Relaxed structures: I-4 Cu2ZnGeTe4(001) on F-43m InAs(100)

2 cells of Cu2ZnGeTe4(001) on 4 of InAs(100), with [110] along [01-1]; the film is strained by +1.6% and +1.6% in the plane and −1.9% along its normal. The learned potential PET-MAD placed the film on the substrate, for up to three pairs of terminations. DFT then relaxed up to 6 Å on each side of the interface, with the rest of the substrate held and the rest of the film rigid, and the same atoms of each slab alone.

The interface (32 As, 16 Cu, 8 Ge, 32 In, 32 Te and 8 Zn atoms), relaxed in r2SCAN+rVV10:
128
Lattice="0 8.6093 0 -8.6093 0 0 0 0 60.48" pbc="T T F"
In -4.298 4.301 7.578
In -8.603 8.605 7.578
As -6.111 0.003 7.703
As -2.489 0.003 7.703
As -6.793 4.307 7.703
As -1.806 4.308 7.703
In -6.456 2.156 9.304
In -2.152 2.154 9.303
In -6.457 6.458 9.303
In -2.151 6.461 9.304
As 0 2.145 10.839
As -4.304 2.159 10.84
As -4.305 6.45 10.839
As 0 6.464 10.84
In -4.305 0 12.348
In 0 0 12.348
In -4.305 4.305 12.348
In 0 4.305 12.348
As -6.457 0 13.871
As -2.152 0 13.871
As -6.457 4.305 13.871
As -2.152 4.305 13.871
In -6.457 2.152 15.392
In -2.152 2.152 15.392
In -6.457 6.457 15.392
In -2.152 6.457 15.392
As -4.305 2.152 16.914
As 0 2.152 16.914
As -4.305 6.457 16.914
As 0 6.457 16.914
In -4.305 0 18.436
In 0 0 18.436
In -4.305 4.305 18.436
In 0 4.305 18.436
As -6.457 0 19.958
As -2.152 0 19.958
As -6.457 4.305 19.958
As -2.152 4.305 19.958
In -6.457 2.152 21.48
In -2.152 2.152 21.48
In -6.457 6.457 21.48
In -2.152 6.457 21.48
As -4.305 2.152 23.002
As 0 2.152 23.002
As -4.305 6.457 23.002
As 0 6.457 23.002
In -4.305 0 24.524
In 0 0 24.524
In -4.305 4.305 24.524
In 0 4.305 24.524
As -6.461 4.3 26.026
As -2.149 4.302 26.026
As -6.434 8.606 26.06
As -2.176 8.605 26.059
In -6.556 2.17 27.565
In -2.051 2.17 27.561
In -6.563 6.431 27.562
In -2.058 6.432 27.565
As -4.302 2.23 29.045
As -4.312 6.368 29.046
As -0.001 1.915 29.157
As -0.004 6.685 29.158
In -0.004 4.3 30.172
Ge -4.309 4.299 30.42
Cu -0.004 8.604 30.526
In -4.309 8.604 30.571
Te -2.016 0.049 32.108
Te -2.207 4.25 32.081
Te -6.411 4.347 32.081
Te -6.602 8.547 32.109
Zn -6.429 2.087 33.546
Cu -2.166 2.141 33.549
Cu -6.454 6.455 33.549
Zn -2.19 6.51 33.546
Te -4.25 2.093 35.011
Te -0.047 2.232 34.983
Te -8.573 6.363 34.983
Te -4.368 6.503 35.011
Ge -4.309 4.298 36.482
Cu -0.003 4.298 36.481
Cu -4.308 8.602 36.481
Ge -0.004 8.602 36.482
Te -6.427 0.042 37.963
Te -6.496 4.249 37.963
Te -2.122 4.346 37.963
Te -2.191 8.554 37.963
Cu -6.466 2.146 39.406
Zn -2.161 2.145 39.406
Zn -6.466 6.45 39.406
Cu -2.161 6.45 39.406
Te -8.568 2.11 40.851
Te -4.362 2.179 40.851
Te -4.264 6.414 40.851
Te -0.057 6.484 40.851
Cu -4.308 4.298 42.332
Ge -0.004 4.298 42.333
Ge -4.309 8.602 42.333
Cu -0.003 8.602 42.332
Te -2.122 0.042 43.814
Te -2.191 4.249 43.814
Te -6.427 4.346 43.814
Te -6.496 8.554 43.814
Zn -6.466 2.145 45.257
Cu -2.161 2.146 45.256
Zn -2.161 6.45 45.257
Cu -6.466 6.45 45.256
Te -4.264 2.11 46.702
Te -0.057 2.179 46.702
Te -8.568 6.414 46.702
Te -4.362 6.484 46.702
Ge -4.309 4.298 48.183
Cu -0.003 4.298 48.183
Cu -4.308 8.602 48.183
Ge -0.004 8.602 48.183
Te -6.472 4.243 49.631
Te -2.13 4.441 49.594
Te -6.461 0.038 49.741
Te -2.2 0.017 49.725
Zn -6.606 6.421 51.149
Cu -6.483 2.187 51.161
Zn -1.997 2.253 51.176
Cu -2.25 6.463 51.249
Cu -3.473 4.218 51.858
Te -4.329 1.93 52.643
Te -8.497 2.884 52.625
Te -0.107 5.73 52.617
Te -4.499 6.356 52.828
Ge -2.681 8.331 52.941

The strained slab of I-4 Cu2ZnGeTe4(001) alone (16 Cu, 8 Ge, 32 Te and 8 Zn atoms), relaxed in r2SCAN+rVV10:
64
Lattice="0 8.6093 0 -8.6093 0 0 0 0 34.56" pbc="T T F"
Ge -8.435 5.483 6.742
Te -2.208 8.501 6.897
Te -6.232 4.21 6.971
Te -6 8.513 7.015
Cu -8.391 7.856 7.138
Te -2.016 4.184 7.213
Zn -6.491 1.988 8.44
Cu -2.05 1.87 8.47
Cu -6.671 6.376 8.457
Zn -2.463 6.474 8.465
Te -4.217 2.102 9.933
Te -0.021 2.182 9.987
Te -0.151 6.403 10.015
Te -4.583 6.506 9.992
Cu -0.005 4.294 11.45
Cu -4.31 8.598 11.45
Ge -4.311 4.294 11.45
Ge -0.006 8.599 11.45
Te -6.429 0.038 12.932
Te -6.498 4.245 12.932
Te -2.124 4.343 12.932
Te -2.194 8.55 12.932
Cu -6.468 2.142 14.374
Zn -2.163 2.141 14.375
Zn -6.468 6.446 14.375
Cu -2.163 6.447 14.374
Te -8.571 2.106 15.819
Te -4.364 2.176 15.819
Te -4.266 6.41 15.819
Te -0.059 6.48 15.819
Cu -4.31 4.294 17.3
Ge -0.006 4.294 17.301
Ge -4.311 8.599 17.301
Cu -0.005 8.598 17.3
Te -2.124 0.038 18.783
Te -2.194 4.245 18.783
Te -6.429 4.343 18.783
Te -6.498 8.55 18.783
Zn -6.468 2.141 20.226
Cu -2.163 2.142 20.225
Cu -6.468 6.447 20.225
Zn -2.163 6.446 20.226
Te -4.266 2.106 21.67
Te -0.059 2.176 21.67
Te -8.571 6.41 21.67
Te -4.364 6.48 21.67
Ge -4.311 4.294 23.152
Cu -0.005 4.294 23.151
Cu -4.31 8.598 23.151
Ge -0.006 8.599 23.152
Te -6.475 4.239 24.599
Te -2.132 4.437 24.563
Te -6.463 0.034 24.71
Te -2.203 0.013 24.694
Cu -6.486 2.183 26.13
Zn -2 2.249 26.145
Zn -6.608 6.418 26.117
Cu -2.252 6.459 26.217
Cu -3.475 4.214 26.827
Te -4.332 1.927 27.611
Te -8.5 2.88 27.593
Te -0.109 5.726 27.586
Te -4.502 6.352 27.797
Ge -2.683 8.328 27.91

The interface (32 As, 16 Cu, 8 Ge, 32 In, 32 Te and 8 Zn atoms), relaxed in r2SCAN+rVV10:
128
Lattice="0 8.6093 0 -8.6093 0 0 0 0 60.48" pbc="T T F"
As -2.156 0.004 6.787
As -6.461 4.309 6.787
In -2.152 1.643 8.718
In -6.458 2.656 8.704
In -6.457 5.948 8.718
In -2.154 6.961 8.704
As -8.605 2.158 10.158
As -4.31 2.157 10.156
As -4.301 6.463 10.158
As -0.005 6.462 10.156
In -8.585 0.006 11.705
In -4.329 0.006 11.705
In -4.281 4.311 11.705
In -0.025 4.31 11.705
As -6.457 0 13.217
As -2.152 0 13.217
As -6.457 4.305 13.217
As -2.152 4.305 13.217
In -6.457 2.152 14.739
In -2.152 2.152 14.739
In -6.457 6.457 14.739
In -2.152 6.457 14.739
As -4.305 2.152 16.261
As 0 2.152 16.261
As -4.305 6.457 16.261
As 0 6.457 16.261
In -4.305 0 17.783
In 0 0 17.783
In -4.305 4.305 17.783
In 0 4.305 17.783
As -6.457 0 19.305
As -2.152 0 19.305
As -6.457 4.305 19.305
As -2.152 4.305 19.305
In -6.457 2.152 20.827
In -2.152 2.152 20.827
In -6.457 6.457 20.827
In -2.152 6.457 20.827
As -4.305 2.152 22.349
As 0 2.152 22.349
As -4.305 6.457 22.349
As 0 6.457 22.349
In -4.305 0 23.871
In 0 0 23.871
In -4.305 4.305 23.871
In 0 4.305 23.871
As -6.457 0 25.393
As -2.152 0 25.393
As -6.457 4.305 25.393
As -2.152 4.305 25.393
In -2.155 2.148 26.88
In -6.374 2.181 26.93
In -2.156 6.437 26.927
In -6.354 6.469 26.938
As -8.557 5.977 28.301
As -0.027 1.957 28.38
As -4.25 2.404 28.492
As -4.219 6.664 28.559
In -8.552 8.188 29.575
In -4.66 0.33 29.999
In -4.699 4.542 30.1
As -1.301 3.088 30.292
In -7.506 4.43 30.346
As -6.58 7.83 31.285
Ge -1.193 0.926 31.48
Cu -0.906 4.528 32.157
Te -3.322 5.027 32.636
Te -3.422 0.705 32.801
Te -7.676 0.85 33.092
Te -7.348 5.119 33.233
Zn -3.541 2.956 34.24
Cu -3.512 7.143 34.194
Cu -7.851 3.054 34.565
Zn -7.886 7.26 34.577
Te -1.385 2.775 35.821
Te -5.555 7.143 35.822
Te -1.512 7.21 35.847
Te -5.653 2.903 35.854
Ge -5.602 0.705 37.322
Cu -1.296 0.704 37.321
Cu -5.601 5.009 37.321
Ge -1.298 5.01 37.322
Te -7.79 0.656 38.803
Te -3.415 0.753 38.803
Te -3.485 4.961 38.803
Te -7.72 5.058 38.803
Zn -7.759 2.857 40.246
Cu -3.455 2.857 40.245
Cu -7.759 7.162 40.245
Zn -3.454 7.161 40.246
Te -5.557 2.821 41.691
Te -1.351 2.891 41.691
Te -1.252 7.126 41.691
Te -5.655 7.196 41.691
Cu -5.601 0.704 43.171
Ge -1.298 0.705 43.172
Ge -5.602 5.01 43.172
Cu -1.296 5.009 43.171
Te -3.485 0.656 44.654
Te -7.72 0.753 44.654
Te -7.79 4.961 44.654
Te -3.415 5.058 44.654
Cu -7.759 2.857 46.096
Zn -3.454 2.857 46.097
Zn -7.759 7.161 46.097
Cu -3.455 7.162 46.096
Te -1.252 2.821 47.541
Te -5.655 2.891 47.541
Te -5.557 7.126 47.541
Te -1.351 7.196 47.541
Ge -5.602 0.705 49.023
Cu -1.296 0.704 49.022
Cu -5.601 5.009 49.022
Ge -1.298 5.01 49.023
Te -3.423 0.848 50.434
Te -7.766 0.65 50.47
Te -3.494 5.033 50.565
Te -7.755 5.054 50.581
Zn -7.899 2.828 51.988
Cu -7.777 7.203 52.001
Zn -3.291 7.269 52.016
Cu -3.543 2.87 52.088
Cu -4.766 0.625 52.698
Te -1.4 2.137 53.457
Te -5.623 6.947 53.482
Te -1.181 7.9 53.465
Te -5.793 2.763 53.668
Ge -3.974 4.738 53.781
